Relaxed structures: amorphous In50Si29Ga21 oxide

A learned potential made each cell by melting and quenching, and DFT then relaxed it at 0 K.

A cell of the glass, with its volume free (Ga8In18O61Si11), relaxed in r2SCAN+rVV10:
98
Lattice="11.0748 0 0 0 11.0748 0 0 0 11.0748" pbc="T T T"
Si 6.702 4.659 0.028
O 4.276 10.661 0.017
Ga 1.543 8.723 0.212
In 7.063 7.772 0.328
O 8.123 4.066 0.612
O 2.158 1.053 0.712
Si 9.37 5.078 0.808
O 0.475 7.322 0.925
O 5.045 7.877 0.881
In 0.861 2.675 0.961
O 0.263 9.938 0.962
O 5.819 5.21 1.243
In 4.274 1.243 1.257
O 2.308 4.015 1.547
O 8.73 6.432 1.501
In 9.894 8.606 1.489
O 10.632 4.446 1.633
O 2.774 8.935 1.748
In 1.35 5.795 1.934
O 7.784 8.761 2.044
Si 4.024 7.933 2.166
In 4.263 4.409 2.287
In 1.559 10.713 2.347
O 5.15 2.575 2.399
O 3.379 6.442 2.427
O 0.636 1.626 2.917
O 3.313 0.511 3.244
O 4.984 8.573 3.275
O 9.739 10.205 3.277
In 7.964 7.014 3.453
O 10.078 7.499 3.564
In 7.602 10.254 3.551
O 8.232 1.196 3.922
O 3.19 4.064 4.151
O 1.071 5.858 4.218
O 1.133 9.754 4.171
O 5.777 0.423 4.301
In 2.086 2.384 4.314
In 10.23 1.087 4.354
O 6.577 5.883 4.444
Si 4.19 0.202 4.589
Ga 10.486 9.271 4.713
Si 10.798 6.6 4.756
O 7.475 8.586 4.768
Ga 6.961 1.595 5.184
Ga 2.76 5.492 5.188
In 5.408 8.111 5.205
O 3.496 7.131 5.259
O 7.121 3.348 5.399
O 9.656 5.64 5.352
O 4.006 9.913 5.42
O 3.523 1.353 5.613
O 0.469 2.161 5.629
In 2.227 8.746 5.649
Si 6.555 4.81 5.667
O 0.08 7.825 5.794
O 9.761 10.568 5.911
O 4.971 4.766 6.029
O 7.297 0.33 6.563
O 1.437 10.424 6.837
O 2.644 4.759 6.986
O 7.226 5.406 7.05
Si 8.827 0.057 7.141
Ga 2.826 0.538 7.154
O 5.796 8.478 7.156
Si 4.213 4.462 7.43
In 9.254 5.723 7.357
O 2.224 7.982 7.605
O 9.458 1.417 7.679
In 0.196 2.273 7.775
O 4.679 3.023 7.969
O 10.682 4.412 8.057
In 5.993 10.356 8.186
O 8.515 7.402 8.263
Ga 1.259 9.371 8.345
O 8.552 10.002 8.307
O 1.995 1.59 8.44
In 6.334 6.923 8.392
O 3.948 10.832 8.36
O 4.543 5.681 8.489
In 2.584 6.426 8.807
O 10.797 8.547 8.842
O 6.315 1.132 9.049
Si 9.227 8.665 9.037
Si 5.35 2.365 9.345
Si 0.021 4.536 9.668
O 6.013 8.732 9.695
O 1.446 5.207 9.915
O 1.765 10.111 9.917
Ga 2.904 0.545 9.952
O 0.037 2.968 10.126
O 6.146 3.564 10.083
O 6.998 6.031 10.207
O 4.073 2.062 10.314
O 2.925 7.8 10.333
O 9.905 5.412 10.357
O 8.834 8.648 10.612
Ga 4.369 8.933 10.57

A cell of the glass, with its volume free (Ga8In18O61Si11), relaxed in r2SCAN+rVV10:
98
Lattice="10.7691 0 0 0 10.7691 0 0 0 10.7691" pbc="T T T"
Si 7.806 8.086 0.115
O 0.503 10.344 0.073
O 8.876 0.443 0.193
O 2.779 8.225 0.186
O 5.57 4.176 0.445
In 3.415 4.527 0.472
O 1.249 4.737 0.538
O 6.377 7.038 0.861
O 5.859 1.592 0.985
Si 4.669 0.465 1.092
In 4.494 7.833 1.248
O 5.445 9.864 1.46
In 10.566 0.977 1.556
O 8.167 8.496 1.684
O 1.406 2.207 1.909
O 3.737 3.246 2.149
O 3.868 5.849 2.084
O 9.55 2.746 2.223
O 3.574 0.639 2.304
In 0.313 4.116 2.276
In 7.93 6.388 2.379
In 7.334 10.406 2.373
O 7.386 4.215 2.49
Si 2.814 2.036 2.738
In 5.365 4.521 2.933
O 9.826 5.802 2.892
O 9.326 10.691 2.883
Si 8.204 2.959 3.153
O 7.342 1.601 3.327
O 4.009 8.094 3.391
Ga 2.831 6.417 3.481
O 1.392 7.599 3.456
O 6.262 6.373 3.591
O 0.835 10.5 3.683
O 1.482 4.916 3.805
O 6.501 9.549 4.136
Ga 0.204 6.393 4.189
In 2.437 9.356 4.181
O 2.527 2.045 4.291
Si 10.106 10.4 4.27
Ga 5.688 7.905 4.382
O 5.055 3.397 4.591
O 8.759 3.442 4.64
O 9.533 9.009 4.912
O 3.592 5.691 5.083
O 3.781 10.386 5.339
O 9.769 0.767 5.426
In 2.765 3.682 5.44
O 7.819 7.22 5.633
In 5.828 10.767 5.679
Ga 8.488 2.087 5.82
O 0.227 6.311 6.004
O 2.479 7.912 5.967
O 6.656 1.878 6.127
Si 5.636 3.221 6.084
O 5.046 7.668 6.129
Si 8.567 8.559 6.19
Si 3.647 6.812 6.305
O 1.187 9.879 6.483
O 1.133 3.026 6.588
O 6.469 4.447 6.628
O 7.419 9.591 6.755
O 4.225 2.9 6.862
Ga 7.339 5.987 6.909
Ga 0.748 8.042 6.872
In 10.443 4.441 6.956
Ga 3.119 10.037 7.04
In 0.456 1.032 7.093
O 9.361 2.552 7.388
O 9.654 8.228 7.363
O 4.961 10.754 7.614
O 3.299 6.055 7.654
O 8.853 5.449 7.811
O 2.275 0.585 8.249
In 5.854 8.901 8.214
O 6.431 6.84 8.275
O 3.591 8.791 8.45
O 9.898 0.2 8.613
In 3.932 1.828 8.659
O 1.091 7.667 8.72
O 0.437 4.9 8.889
In 9.927 6.769 9.083
O 5.774 2.459 9.216
Ga 2.897 7.137 9.164
In 8.98 2.079 9.384
O 2.608 3.335 9.651
Si 1.046 3.811 9.928
In 2.33 9.94 9.946
In 6.253 5.743 9.971
O 6.802 9.008 10.012
Si 9.824 10.206 10.05
O 9.319 8.674 10.115
O 0.064 2.56 10.187
O 4.143 6.176 10.167
O 3.842 0.51 10.475
O 8.38 6.5 10.529
O 7.83 3.189 10.585
Si 6.282 2.777 10.694

A cell of the glass, with its volume free (Ga8In20O64Si11), relaxed in r2SCAN+rVV10:
103
Lattice="11.0206 0 0 0 11.0206 0 0 0 11.0206" pbc="T T T"
O 1.333 10.137 0.039
O 10.001 3.096 0.195
O 0.1 7.786 0.198
In 5.825 0.945 0.335
O 6.126 9.921 0.438
In 1.834 1.133 0.514
In 3.665 4.08 0.634
O 9.193 6.316 0.938
Si 0.523 9.145 0.993
O 7.751 1.674 1.187
Ga 7.105 6.699 1.429
O 4.843 2.637 1.54
O 10.237 9.749 1.736
O 0.258 1.589 1.847
Si 10.593 3.014 1.771
In 3.174 7.402 1.917
O 0.46 4.367 2.063
O 5.375 7.518 2.133
O 1.614 8.806 2.174
O 3.335 5.316 2.258
O 5.419 0.375 2.422
Ga 10.423 5.913 2.357
O 7.97 8.197 2.368
O 2.841 1.188 2.481
O 6.789 5.259 2.553
In 6.214 9.477 2.564
Si 4.387 1.576 2.716
O 9.254 3.226 2.66
Si 9.092 9.306 2.839
Ga 8.332 1.485 3.007
O 8.086 10.582 3.073
O 0.855 6.566 3.413
In 5.089 5.844 3.644
O 9.488 5.885 3.935
In 1.812 4.695 3.962
O 3.605 7.473 4.031
O 7.15 2.462 4.105
In 8.057 4.406 4.09
O 9.998 8.753 4.075
In 0.998 9.385 4.09
O 9.665 1.281 4.293
O 4.492 1.949 4.329
O 3.063 10.022 4.342
O 1.2 2.649 4.532
O 5.637 9.229 4.627
O 3.751 4.707 4.835
Si 4.076 8.833 4.78
In 2.778 1.043 4.996
Si 0.019 1.589 4.962
Ga 10.761 6.831 5.068
O 0.835 0.164 5.157
O 6.514 5.544 5.296
In 6.215 1.744 5.737
O 0.964 8.2 5.769
O 0.944 5.4 5.914
O 8.996 3.855 5.98
O 3.911 8.558 6.386
O 10.708 1.869 6.587
Ga 4.178 4.442 6.584
O 9.648 6.898 6.554
O 5.313 0.269 6.84
Si 6.543 6.13 6.812
Si 9.273 2.597 6.933
O 8.061 1.487 7.035
O 7.035 7.671 6.969
O 2.593 1.091 7.068
O 5.307 3.081 7.138
Ga 2.217 8.181 7.078
In 5.755 9.32 7.135
Si 1.621 5.26 7.412
O 5.01 5.967 7.401
O 2.648 4.016 7.476
In 0.822 0.153 7.776
In 9.488 5.262 7.807
In 9.036 8.394 7.799
O 9.928 10.278 7.792
O 7.381 5.204 7.864
O 2.41 6.593 7.921
In 4.156 1.318 8.35
O 1.967 9.494 8.306
Ga 8.481 0.26 8.441
O 9.529 3.224 8.414
O 0.462 4.964 8.519
O 7.412 9.757 8.51
In 6.293 3.782 9.025
O 5.017 8.733 9.069
O 9.524 6.837 9.233
O 0.83 1.229 9.504
O 5.801 1.805 9.481
In 0.421 3.181 9.546
In 4.634 6.71 9.543
O 8.644 1.168 9.944
O 4.658 4.719 9.981
In 3.149 9.491 10.031
Ga 6.846 8.841 10.197
O 3.679 0.46 10.359
O 7.634 3.728 10.512
O 8.691 8.737 10.638
O 6.552 7.015 10.652
Si 9.581 7.403 10.753
Si 8.472 2.436 10.922
O 2.024 3.17 10.926
O 3.229 7.588 10.882

A cell of the glass, with its volume free (Ga8In18O61Si11), relaxed in r2SCAN+rVV10:
98
Lattice="10.7595 0 0 0 10.7595 0 0 0 10.7595" pbc="T T T"
In 9.105 7.014 0.141
O 7.57 5.406 0.318
O 5.597 9.593 0.726
Ga 10.602 3.166 0.801
O 10.543 8.635 0.769
Ga 4.275 0.187 1.011
Si 7.469 3.93 1.003
O 2.673 6.904 1.13
Ga 2.692 3.981 1.161
O 5.336 6.755 1.174
O 8.924 3.46 1.592
O 0.969 4.271 1.753
In 0.804 6.462 1.766
O 5.585 1.208 1.919
O 0.013 1.592 1.868
O 3.16 2.327 1.856
In 9.693 10.287 1.896
Si 3.95 6.556 2.038
O 3.078 10.243 2.203
O 6.482 3.905 2.309
O 9.531 6.446 2.287
In 6.249 8.265 2.296
O 3.762 4.937 2.397
O 8.334 8.758 2.524
O 8.157 0.762 2.799
In 1.819 1.037 2.978
Si 6.569 0.63 3.102
In 4.688 2.872 3.205
Si 8.744 7.4 3.335
O 4.339 7.604 3.253
O 0.34 10.316 3.445
O 7.236 6.787 3.535
In 9.554 2.249 3.555
O 6.009 9.925 3.585
O 1.192 6.947 3.841
In 3.93 9.6 4.056
In 6.988 4.886 4.174
O 6.235 1.691 4.292
O 3.53 0.981 4.427
O 0.798 2.37 4.372
O 9.481 7.648 4.73
O 8.484 3.576 4.841
In 0.663 8.869 4.803
O 5.216 4.097 4.876
O 0.583 4.765 5.334
Si 1.349 6.216 5.28
O 9.339 1.316 5.484
O 2.602 9.031 5.492
Si 1.216 3.258 5.646
O 2.881 6.073 5.678
O 2.809 3.228 5.858
In 7.234 1.988 6.035
Ga 4.044 4.772 6.109
O 7.551 5.603 6.145
O 10.171 9.586 6.339
In 3.836 1.226 6.455
O 0.767 7.207 6.458
Si 9.33 0.154 6.575
O 5.08 6.558 6.629
O 7.704 10.674 6.596
O 4.765 9.851 6.657
In 9.286 4.231 6.772
In 9.375 7.658 6.872
O 0.387 2.962 7.047
Si 6.606 6.473 7.143
In 3.552 8.022 7.162
O 7.279 7.981 7.193
O 5.559 1.992 7.3
Ga 6.404 9.672 7.395
O 7.98 2.92 7.843
O 2.3 0.981 7.911
O 4.131 4.177 7.884
O 9.771 5.828 7.865
O 9.794 0.687 8.061
Ga 0.593 1.738 8.513
O 6.731 5.667 8.554
O 2.766 6.26 8.611
O 2.425 9.058 8.577
In 6.059 3.58 8.693
In 0.751 6.648 8.781
O 10.034 8.227 8.879
O 6.707 10.276 9.124
Si 2.491 10.564 9.125
Si 3.454 4.9 9.204
O 5.26 8.009 9.225
In 8.452 1.565 9.568
O 1.025 0.161 9.819
O 10.349 2.672 9.807
Ga 10.407 9.668 9.945
O 3.715 0.301 10.04
O 2.437 3.987 10.074
O 4.805 4.922 10.138
Si 6.192 9.061 10.066
Ga 6.041 6.376 10.229
O 7.042 2.888 10.506
O 0.048 5.938 10.578
O 7.328 7.971 10.584
O 9.04 10.715 10.68
